Relaxed point defects in PrAgAl3 (I4mm)

Each is one defect in a periodic cell, named by the atoms that it adds and removes. Nearby atoms may have rearranged, and its site needn't be the most stable one. Unless it was free, the lattice is the bulk crystal's, which may come from another functional.

One interstitial H atom (Ag2Al6HPr2), relaxed in r2SCAN with the lattice free:
11
Lattice="-4.3218 4.3768 0.0116 12.9832 -4.3592 -0.0108 -2.1614 2.1734 -5.464" pbc="T T T"
H 4.296 2.494 -4.462
Al 4.285 -0.119 -4.41
Al 8.609 0.017 -4.388
Al 6.435 0.035 -2.822
Al -0.047 2.149 -2.796
Al -2.188 4.4 -2.808
Al 4.289 2.068 -2.709
Ag 10.784 -2.142 -1.439
Ag 2.109 2.219 -1.432
Pr 4.295 -0.037 -0.003
Pr 8.6 -0.011 -0.043
